Relaxed surfaces of CaH3Ni (Pm-3m)

Miller indices refer to the conventional cell with roughly a = 3.5 Å. A slab's termination, or an adsorbate's site, needn't be the most stable one. Unless it was free, the lattice is the bulk crystal's, which may come from another functional.

A (110) slab (3 Ca, 9 H and 3 Ni atoms), relaxed in r2SCAN:
15
Lattice="3.4994 0 0 0 4.9489 0 0 0 22.4434" pbc="T T F"
H 1.75 1.154 7.689
Ca 0 2.408 8.597
H 0 4.875 8.781
Ni 1.75 0.07 8.879
H 1.75 3.754 9.939
H 1.75 1.291 10.044
Ca 0 0.025 11.222
H 0 2.543 11.222
Ni 1.75 2.495 11.222
H 1.75 1.291 12.4
H 1.75 3.754 12.504
Ni 1.75 0.07 13.565
H 0 4.875 13.663
Ca 0 2.408 13.846
H 1.75 1.154 14.754

A (110) slab with H added as an adsorbate (6 Ca, 19 H and 6 Ni atoms), relaxed in r2SCAN with the first 18 atoms held:
31
Lattice="3.4994 4.9489 0 -3.4994 4.9489 0 0 0 22.4434" pbc="T T F"
H -1.75 6.103 6.439
H 1.75 6.103 6.439
Ca 0 2.408 7.347
Ca 0 7.357 7.347
H 0 4.875 7.531
H 0 9.824 7.531
Ni -1.75 5.019 7.629
Ni 1.75 5.019 7.629
H -1.75 3.754 8.689
H 1.75 3.754 8.689
H -1.75 6.24 8.794
H 1.75 6.24 8.794
Ca 0 0.025 9.972
Ni -1.75 2.495 9.972
H 0 2.543 9.972
Ni 1.75 2.495 9.972
Ca 0 4.974 9.972
H 0 7.492 9.972
H 1.75 3.737 11.244
H -1.75 3.771 11.198
H -1.75 6.162 11.217
H 1.75 6.278 11.155
Ni 1.75 5.015 12.276
H 0.101 4.937 12.35
H 3.399 4.937 12.35
Ni -1.75 4.991 12.386
Ca -0.043 2.46 12.636
Ca 0.043 7.409 12.636
H -1.75 3.84 13.458
H 1.75 5.99 13.517
H -1.75 6.208 13.461
